Relaxed point defects in In2AlP3 (I-4m2)

Each is one defect in a periodic cell, named by the atoms that it adds and removes. Nearby atoms may have rearranged, and its site needn't be the most stable one. Unless it was free, the lattice is the bulk crystal's, which may come from another functional.

Mg in place of one In atom (Al9In17MgP27, charge -1), relaxed in r2SCAN:
54
Lattice="12.2037 0 0 0 12.2037 0 6.1018 6.1018 8.652" pbc="T T T"
Al 0.018 0.023 0.012
Al 4.083 0.017 0.001
Al 8.151 0.019 0.005
Al 0.023 4.099 0.007
Al 8.161 4.11 0.008
Al 8.167 8.131 0.008
Al 0.023 8.155 0.013
P 6.123 4.045 1.287
P 2.062 4.054 1.274
P 10.196 4.052 1.282
P 2.059 8.133 1.283
P 6.124 8.121 1.282
P 10.199 8.136 1.29
P 2.056 12.189 1.281
P 6.118 12.181 1.283
P 10.187 12.19 1.28
In 1.996 2.027 2.821
In 6.086 2.01 2.825
In 10.186 2.022 2.827
In 2.021 6.088 2.809
In 6.094 6.083 2.815
In 10.175 6.089 2.813
In 6.089 10.145 2.826
In 10.198 10.157 2.84
In 14.191 10.15 2.838
P 4.062 6.101 4.338
P 8.139 6.098 4.334
P 12.206 6.113 4.343
P 4.056 10.18 4.338
P 8.137 10.177 4.332
P 4.053 14.227 4.335
P 8.134 14.226 4.329
P 12.197 14.214 4.335
P 12.197 10.229 4.368
In 8.125 8.137 5.847
In 12.187 8.173 5.826
In 12.184 16.244 5.821
In 8.123 16.254 5.848
In 16.246 8.139 5.852
In 8.157 12.197 5.879
Mg 12.209 12.234 5.865
In 16.219 12.199 5.886
In 16.243 16.258 5.852
P 6.087 8.162 7.386
P 10.159 8.163 7.387
P 14.216 8.164 7.393
P 6.092 12.232 7.381
P 10.197 12.221 7.371
P 14.195 12.222 7.403
P 6.085 16.296 7.384
P 10.16 16.286 7.386
P 14.212 16.287 7.391
Al 10.191 10.218 8.645
Al 10.184 14.225 8.646

Mg in place of one In atom (Al9In17MgP27, charge +1), loosely relaxed in r2SCAN:
54
Lattice="12.2037 0 0 0 12.2037 0 6.1018 6.1018 8.652" pbc="T T T"
Al 4.085 4.113 0.024
Al 8.161 4.1 0.025
Al 12.216 8.202 0.079
Al 4.009 8.183 0.156
Al 8.231 8.183 0.158
P 2.09 12.198 1.104
P 10.14 12.194 1.101
P 6.12 12.181 1.225
P 2.039 4.044 1.265
P 6.126 4.038 1.267
P 10.207 4.045 1.267
P 6.124 8.146 1.334
P 1.975 8.232 1.458
P 10.265 8.227 1.467
In 2.114 1.971 2.681
In 10.086 1.966 2.682
In 6.099 1.996 2.789
In 2.053 6.073 2.811
In 6.107 6.073 2.803
In 10.147 6.063 2.82
In 6.1 10.188 2.835
In 10.185 10.378 2.868
In 14.212 10.373 2.864
P 12.207 13.633 4.017
P 12.204 11.34 4.219
P 12.21 5.779 4.311
P 4.078 6.082 4.318
P 8.132 6.08 4.333
P 4.062 14.207 4.295
P 8.143 14.206 4.297
P 4.061 10.229 4.353
P 8.144 10.227 4.359
In 4.076 8.137 5.776
In 8.104 8.137 5.787
In 12.176 15.841 5.846
In 8.101 16.224 5.818
In 16.262 16.232 5.809
In 8.113 12.231 5.902
In 16.257 12.231 5.899
In 12.18 7.623 6.04
Mg 12.192 12.333 6.464
P 6.088 8.197 7.331
P 10.133 8.177 7.344
P 14.246 8.169 7.321
P 14.229 16.188 7.344
P 6.086 12.289 7.431
P 10.139 16.201 7.355
P 6.078 16.273 7.353
P 10.031 12.287 7.554
P 14.351 12.278 7.558
Al 6.117 6.139 8.545
Al 10.225 6.081 8.569
Al 14.204 6.07 8.555
Al 6.121 10.215 8.625
